Relaxed structures: amorphous Si74Sr26 oxide

A learned potential made each cell by melting and quenching, and set its density. DFT then relaxed only the atoms.

A cell of the glass (O52Si22Sr8), relaxed in r2SCAN:
82
Lattice="10.7491 0 0 0 10.7491 0 0 0 10.7491" pbc="T T T"
Sr 0.49 6.5 0.307
O 10.5 4.079 0.431
Si 8.943 3.666 0.518
O 8.068 5.083 0.506
O 0.483 8.957 0.482
O 6.637 10.185 0.889
Si 4.982 10.334 0.875
O 0.955 0.84 1.015
O 9.247 10.494 1.105
O 3.304 2.748 1.291
O 4.12 9.059 1.355
Si 0.155 10.25 1.364
O 5.089 6.609 1.569
Si 7.896 10.325 1.916
O 4.678 0.653 2.129
O 6.051 2.858 2.119
O 8.737 3.172 2.143
Si 4.502 2.307 2.194
Sr 0.947 3.037 2.245
Si 4.379 7.83 2.333
O 0.675 6.075 2.655
Si 7.463 2.489 2.836
O 7.914 8.957 2.827
O 7.593 0.845 2.906
O 3.019 7.382 3.035
O 0.203 10.034 3.049
Si 1.976 6.249 3.542
O 5.354 8.554 3.482
O 2.773 4.806 3.593
O 4.155 2.581 3.846
Si 6.906 8.358 3.929
O 7.166 6.784 4.178
O 7.468 2.971 4.414
Si 3.902 4.081 4.501
O 5.261 4.941 4.486
O 0.514 1.431 4.616
O 0.029 3.976 4.618
Sr 9.674 6.053 4.613
Si 0.219 10.558 4.568
Sr 4.846 0.099 4.796
O 1.514 6.706 5.017
Si 6.1 6.079 5.297
O 7.088 9.204 5.298
O 9.533 10.241 5.3
O 1.427 9.884 5.403
Si 0.101 2.722 5.569
O 7.23 0.838 5.836
Si 7.838 2.349 5.86
O 3.368 3.892 6.006
O 5.252 7.128 6.078
Si 8.121 10.207 6.105
O 9.402 2.319 6.202
O 7.26 5.334 6.183
Si 1.224 6.954 6.601
O 3.72 10.177 6.72
O 1.111 2.948 6.846
O 10.435 7.295 6.758
Si 2.162 9.795 6.886
O 7.133 2.995 7.168
Si 2.254 4.063 7.181
O 2.189 8.131 7.204
O 1.666 5.554 7.317
Si 6.922 4.565 7.579
O 8.184 9.992 7.669
O 5.367 4.722 7.986
Sr 4.653 8.218 8.128
O 1.372 10.489 8.079
O 2.945 3.763 8.621
O 7.932 5.12 8.666
Sr 10.147 9.016 8.78
Si 4.541 3.849 9.131
O 4.969 2.35 9.233
Sr 6.92 1.072 9.282
Sr 2.575 1.235 9.854
O 9.116 7.138 9.923
Si 7.918 6.098 9.998
O 6.405 6.78 10.034
O 3.76 7.06 9.989
O 4.621 10.627 10.122
O 8.33 2.529 10.356
O 4.764 4.689 10.501
Si 4.95 6.294 10.691

A cell of the glass (O51Si22Sr7), relaxed in r2SCAN:
80
Lattice="10.641 0 0 0 10.641 0 0 0 10.641" pbc="T T T"
Si 7.057 0.04 0.005
O 4.704 7.929 0.019
Sr 1.458 4.541 0.098
O 7.74 1.511 0.269
Si 3.192 7.767 0.394
Si 8.965 2.515 0.574
O 2.871 0.678 0.784
Sr 5.459 5.824 0.941
O 2.888 6.276 0.927
O 10.279 1.71 1.125
Sr 4.74 2.186 1.064
O 6.574 10.318 1.549
O 2.796 8.776 1.73
O 8.604 3.56 1.788
Sr 10.404 7.917 1.833
Si 2.469 10.36 1.967
O 0.818 10.286 2.149
Si 10.375 0.844 2.549
O 8.951 0.025 2.606
O 4.609 4.073 2.579
O 7.997 8.34 2.684
Si 7.55 9.902 2.803
O 8.261 5.871 2.903
Si 9.017 4.442 3.111
O 10.619 4.76 3.113
O 3.21 0.207 3.334
O 5.841 6.932 3.28
Si 7.374 7.087 3.59
O 0.9 7.187 3.744
O 2.509 5.195 3.817
O 0.072 1.579 3.872
Si 3.797 4.187 3.941
Sr 3.567 7.604 3.918
Si 0.971 5.65 4.12
O 3.115 2.748 4.28
O 6.86 10.076 4.255
O 8.552 3.84 4.527
Si 3.533 1.225 4.57
O 5.149 1.277 4.726
O 7.901 7.39 5.103
O 4.628 4.879 5.185
Si 6.44 0.554 5.377
O 7.713 1.554 5.372
O 0.638 5.331 5.681
Si 7.998 3.077 5.846
O 3.673 8.877 5.806
O 2.757 0.733 5.873
Sr 10.605 0.705 6.175
O 6.641 3.723 6.372
Si 5.523 4.883 6.546
Si 7.823 6.941 6.672
Si 2.908 9.907 6.707
O 6.363 6.25 6.808
O 6.096 0.09 6.891
O 9.044 5.891 6.906
O 9.08 2.983 7.042
Si 0.001 5.701 7.118
O 1.429 9.719 7.245
O 8.955 10.574 7.699
O 4.568 4.638 7.816
O 0.733 6.943 7.845
O 8.054 8.082 7.789
O 4.95 2.14 8.121
O 3.784 10.393 8.072
Si 5.183 0.559 8.171
O 0.228 4.489 8.176
O 0.44 1.887 8.316
Si 10.069 3.077 8.347
Si 8.806 9.31 8.588
Si 4.598 3.499 9.007
Si 0.623 7.577 9.344
O 10.247 8.852 9.287
Sr 1.597 0.19 9.407
O 5.791 0.294 9.68
O 3.222 3.267 9.809
O 9.382 3.275 9.846
O 2.034 8.245 9.902
O 8.002 9.554 10.035
O 5.703 3.812 10.138
O 0.113 6.557 10.465

A cell of the glass (O52Si22Sr8), relaxed in r2SCAN:
82
Lattice="10.7491 0 0 0 10.7491 0 0 0 10.7491" pbc="T T T"
O 1.424 0.071 0.323
O 3.999 5.513 0.285
O 8.466 7.129 0.26
O 4.228 10.201 0.3
O 9.785 3.951 0.639
O 6.364 5.876 1.078
O 5.255 3.507 1.321
O 5.956 1.015 1.481
Si 4.897 5.147 1.539
Si 7.727 6.552 1.589
Si 4.715 10.718 1.732
Si 1.729 0.154 1.944
O 7.814 2.853 2.037
Si 9.074 3.895 2.045
Si 6.205 2.515 2.2
O 3.323 0.598 2.31
O 0.873 1.464 2.414
O 8.606 5.445 2.425
O 7.398 7.789 2.545
O 1.407 9.514 2.613
O 5.259 9.496 2.678
O 4.438 5.385 3.021
O 10.171 3.514 3.207
Si 6.64 8.927 3.44
Si 0.09 2.077 3.715
O 5.735 2.364 3.69
O 7.709 10.02 3.765
O 9.769 1.104 4.319
Sr 3.697 3.49 4.283
Sr 3.061 8.784 4.304
Sr 10.287 9.446 4.268
O 5.953 8.118 4.7
O 1.276 2.422 4.845
O 1.371 7.242 4.94
Sr 9.688 5.545 5.006
Sr 7.453 1.268 5.174
O 7.951 3.691 5.2
O 1.529 10.54 5.164
O 9.363 7.833 5.816
Si 1.544 1.165 5.93
O 5.335 4.383 5.94
O 3.011 5.4 5.937
O 7.288 6.059 5.924
O 5.406 0.426 6.044
Si 6.395 7.412 6.087
Si 6.97 4.446 6.153
Si 1.631 6.347 6.252
O 3.015 1.488 6.612
O 0.477 5.385 6.683
Si 4.353 5.381 6.825
O 5.04 6.898 6.824
O 3.4 9.601 6.815
Si 4.164 0.337 6.966
O 0.45 1.235 7.134
O 7.157 8.414 7.096
Si 8.807 8.495 7.128
O 9.256 10.088 7.065
O 2.213 7.319 7.489
O 8.671 1.761 7.696
O 7.168 4.019 7.712
Si 9.86 0.669 7.782
Si 2.732 8.72 8.012
O 4.299 4.945 8.325
O 4.453 0.4 8.607
Si 8.158 3.075 8.622
O 9.215 7.845 8.565
O 1.533 9.55 8.734
O 9.455 4.001 8.868
O 3.967 8.582 9.092
O 10.162 0.234 9.357
Sr 5.508 6.669 9.545
Si 4.868 9.898 9.591
O 6.386 9.509 9.778
O 7.427 2.454 9.869
Sr 3.434 3.434 9.887
O 1.199 3.707 9.893
Si 10.559 4.403 9.995
O 10.632 6.063 10.021
Si 9.755 7.393 10.02
Si 0.602 9.99 9.971
O 10.555 8.71 10.601
Sr 7.898 0.38 10.716

A cell of the glass (O52Si22Sr8), relaxed in r2SCAN:
82
Lattice="10.7491 0 0 0 10.7491 0 0 0 10.7491" pbc="T T T"
O 3.12 1.527 0.119
O 7.722 0.781 0.214
Si 7.348 2.323 0.172
O 6.421 6.283 0.362
O 8.438 3.405 0.539
Sr 6.043 9.883 0.647
O 8.995 6.305 0.961
Si 2.762 6.868 1.117
O 4.3 7.429 1.192
O 6.025 2.633 1.275
O 2.8 5.282 1.276
O 0.141 9.485 1.311
Si 2.708 1.116 1.666
Si 5.783 6.944 1.733
O 2.724 10.239 1.738
O 1.239 1.646 2.035
O 6.577 8.208 2.22
Si 1.434 9.302 2.204
O 0.15 4.05 2.265
O 1.95 7.714 2.285
O 3.905 1.796 2.547
Sr 9.016 8.336 2.484
O 6.285 0.418 2.712
Si 5.551 1.799 2.675
Sr 8.503 4.631 2.685
Si 0.199 2.583 2.92
O 5.895 5.769 2.879
O 9.481 2.062 3.256
Sr 1.742 5.352 3.814
O 1.148 9.746 3.754
O 5.971 2.579 4.09
O 9.82 6.593 4.068
O 1.052 2.762 4.335
Si 5.435 5.974 4.491
Sr 8.014 0.775 4.634
O 3.891 5.803 4.583
O 8.129 9.121 4.704
O 6.078 7.362 5.025
O 6.336 4.808 5.275
Si 0.87 9.841 5.331
Si 6.822 8.703 5.492
O 5.778 10.074 5.531
O 0.135 0.564 5.627
Si 5.958 3.275 5.59
Si 10.151 7.029 5.563
O 0.006 8.548 5.74
Si 0.847 2.055 5.788
O 0.556 5.937 6.078
O 2.229 9.838 6.201
O 2.346 1.743 6.345
O 4.595 3.1 6.404
O 7.056 2.526 6.548
O 0.164 3.176 6.736
O 2.331 4.328 6.731
O 8.984 6.928 6.704
Si 3.132 2.982 7.021
Si 0.748 4.73 7.228
O 6.844 8.783 7.184
Si 5.7 9.959 7.176
Si 2.711 9.569 7.715
O 4.309 9.411 7.778
O 5.969 0.584 7.969
O 8.588 1.057 8.133
Si 7.176 1.722 8.052
O 10.008 4.931 8.087
O 2.07 8.157 8.123
Si 9.336 6.405 8.195
O 3.183 2.612 8.634
O 1.523 5.497 8.654
O 2.289 0.005 8.762
O 10.48 7.379 8.929
Si 1.344 7.064 9.045
O 8.065 6.301 9.149
O 6.68 2.637 9.382
Si 2.222 1.493 9.453
O 0.745 1.948 9.729
Sr 9.632 10.48 9.923
Sr 10.567 4.127 10.542
O 1.991 7.301 10.503
Sr 4.408 3.974 10.644
O 7.987 8.529 10.626
Si 7.928 6.915 10.663

A cell of the glass (O52Si22Sr8), relaxed in r2SCAN:
82
Lattice="10.7491 0 0 0 10.7491 0 0 0 10.7491" pbc="T T T"
O 6.393 2.538 0.281
O 7.707 8.522 0.337
Si 8.17 10.054 0.443
O 5.707 6.823 0.569
O 6.767 0.11 0.677
O 7.383 4.901 0.899
O 3.522 8.819 0.956
O 1.966 2.86 1.333
Si 0.696 6.543 1.287
O 10.03 2.435 1.44
Sr 2.483 0.37 1.55
Si 6.339 1.476 1.51
O 0.23 4.949 1.508
Si 6.108 5.65 1.626
O 9.187 10.492 1.649
Si 0.554 3.403 1.826
O 4.925 4.689 1.952
O 2.174 6.717 1.985
O 10.375 7.404 2.084
Si 9.24 1.267 2.229
O 4.958 1.452 2.287
Si 2.993 8.078 2.334
O 7.688 1.719 2.509
O 6.663 6.395 3.012
O 2.163 9.234 3.065
Sr 3.63 3.37 3.183
O 4.301 7.617 3.15
O 0.509 3.402 3.523
O 10.106 1.046 3.593
Sr 9.513 5.666 3.65
Si 5.527 7.047 4.006
Sr 10.569 9.059 4.043
O 2.015 1.346 4.103
Si 0.559 1.948 4.315
O 6.132 8.309 4.786
O 8.236 9.98 4.897
O 8.281 4.144 4.953
O 4.952 5.883 5.015
O 0.16 6.849 5.204
Sr 7.863 1.66 5.34
Si 6.888 9.518 5.604
Sr 3.196 10.534 5.694
O 10.668 1.957 5.804
O 5.887 0.006 5.956
O 1.508 8.947 5.975
O 2.715 6.565 6.102
Si 1.266 7.381 6.249
Si 7.794 4.669 6.368
Si 4.195 6.116 6.469
O 7.455 6.266 6.469
O 6.435 3.782 6.667
O 7.18 8.836 7.103
O 2.053 1.387 7.244
Si 0.474 1.501 7.297
O 5.103 7.216 7.257
O 4.196 4.776 7.401
O 8.89 4.404 7.526
Si 6.726 7.325 7.457
O 10.521 0.139 7.828
O 8.162 1.859 7.766
O 0.899 7.07 7.826
Si 5.392 3.769 7.928
O 4.81 2.343 8.275
O 10.687 2.68 8.325
Si 9.069 3.029 8.373
Sr 6.286 0.451 8.601
O 7.104 7.066 9.008
O 6.194 4.387 9.233
Si 1.174 7.761 9.243
O 2.709 8.372 9.266
Sr 2.625 2.168 9.439
Si 10.526 10.485 9.42
O 0.083 8.903 9.533
O 5.355 8.839 9.742
O 8.894 10.574 9.846
O 8.617 3.404 9.898
O 3.734 0.056 10.018
Si 3.79 9.216 10.145
O 0.791 0.569 10.32
Si 6.475 7.785 10.308
Si 7.158 3.84 10.431
O 0.956 6.686 10.442

A cell of the glass (O51Si22Sr7), relaxed in r2SCAN:
80
Lattice="10.641 0 0 0 10.641 0 0 0 10.641" pbc="T T T"
Sr 7.405 0.519 0.101
O 4.536 5.953 0.212
O 7.814 8.834 0.531
O 6.846 2.765 1.149
O 2.964 10.516 1.075
Si 0.048 1.069 1.23
O 9.108 4.175 1.175
Si 9.132 5.761 1.194
O 0.028 6.27 1.25
O 10.557 10.142 1.638
O 9.225 1.673 1.678
Sr 5.813 7.314 1.729
Si 8.252 2.974 1.847
O 3.864 2.325 1.931
O 1.289 1.641 2.056
Si 2.862 1.127 2.172
O 8.216 6.227 2.476
O 9.496 8.323 3.12
Si 10.568 9.51 3.128
O 7.952 3.186 3.44
Sr 5.354 3.362 3.395
O 1.303 8.819 3.523
O 5.16 5.755 3.572
O 3.056 0.543 3.698
Si 8.442 7.307 3.693
O 7.047 8.077 3.874
O 3.213 7.37 4.191
O 10.087 10.623 4.212
O 0.823 6.301 4.423
Si 1.701 7.705 4.656
O 5 9.774 4.73
O 9.95 4.15 4.768
Si 4.442 6.512 4.78
O 7.45 10.316 4.846
Si 4.067 0.456 4.972
Si 8.557 3.332 4.961
O 4.979 1.763 5.135
O 8.923 6.575 5.082
Si 6.338 8.959 5.154
Si 8.891 0.228 5.264
Si 10.307 5.637 5.299
O 8.803 1.828 5.553
O 5.485 7.468 5.582
O 7.483 4.057 5.891
O 3.892 5.538 5.969
O 1.427 8.163 6.135
O 3.22 0.202 6.379
O 6.938 8.82 6.716
O 9.284 10.083 6.688
O 10.553 5.502 6.893
Sr 6.215 2.278 7.114
Sr 6.969 6.153 7.067
Si 3.799 5.38 7.59
Si 7.968 9.669 7.629
O 2.336 4.67 7.794
Si 3.129 0.835 7.884
Sr 0.842 9.354 7.934
O 5.155 4.644 8.047
O 1.52 1.235 8.055
Si 0.761 4.809 8.111
O 4.186 1.938 8.21
O 7.429 0.332 8.329
O 3.692 6.811 8.448
O 0.107 3.37 8.488
O 8.465 8.418 8.598
O 3.131 10.207 8.988
Si 1.012 2.232 9.288
O 0.51 5.821 9.338
O 2.133 2.874 10.15
Si 3.739 7.078 10.069
O 0.046 1.235 10.236
Si 8.732 8.041 10.174
O 10.394 8.179 10.159
Sr 4.427 3.221 10.365
Si 3.941 10.154 10.444
O 5.166 0.492 10.484
O 8.46 6.422 10.482
Si 0.688 6.871 10.532
O 4.404 8.543 10.506
O 2.202 7.33 10.61
